Ti3Ru4Sb (R-3m)

This crystal was built from Sc3Ru4Sb (R-3m; itself a constructed crystal) by replacing Sc by Ti.

How was it computed?
The geometry is from r2SCAN (VASP, 450 eV cutoff) under symmetry constraints. Single-point runs followed with RPA@r2SCAN (VASP). Values from PBEsol (GPAW) follow a separate relaxation.

Computing times, on virtual CPUs of a shared Intel Xeon server
Method | k-points | One run
r2SCAN (VASP) | 10×10×10 | not given
PBEsol (GPAW) | 10×10×10 | 3.2 min on 8 CPUs
RPA@r2SCAN (VASP) | n/a | not given
One run is the wall time to compute the 8-atom cell from scratch, at fixed geometry with those k-points, plus any analysis of its bands, orbitals and charges, which differs between methods. The RPA's time for a cell covers about twenty starts of its program, on the primitive cell and several k-meshes, which count as one run.

The RPA's numerical error is about 5 meV per atom in a crystal with a clear gap and 15 in one without, or at times three times that, so it doesn't resolve smaller differences. The density of states is a broadened average over interpolated bands, and can be 20% or more from the value at the Fermi level itself.

Where are the atoms?
The crystal is trigonal (R-3m). Its primitive cell in JSON:
{"lattice_angstrom": [[4.3664, 0.0, 0.0], [-2.1832, -3.7814, 0.0], [0.0, 2.521, -7.2039]], "species": ["Ti", "Ti", "Ti", "Ru", "Ru", "Ru", "Ru", "Sb"], "fractional": [[0.0, 0.0, 0.0], [0.7478, 0.4956, 0.2434], [0.2522, 0.5044, 0.7566], [0.8768, 0.7535, 0.6303], [0.1232, 0.2465, 0.3697], [0.6262, 0.2525, 0.8787], [0.3738, 0.7475, 0.1213], [0.5, 0.0, 0.5]]}

What does the calculation predict?
Property | r2SCAN | PBEsol | RPA@r2SCAN
Formation energy (eV/atom) | −0.690 | −0.612 | −0.657
Volume per atom (Å³) | 14.87 | 14.58 | n/a
Density of states at E_F (states/eV per atom) | 0.77 | 0.72 | n/a

It has no band gap in r2SCAN, and the states at the Fermi level are mainly Ru d and Ti d.

What is known of its stability?
At 0 K, the machine-learned potential SevenNet-0 finds no imaginary vibration in a supercell of 32 atoms.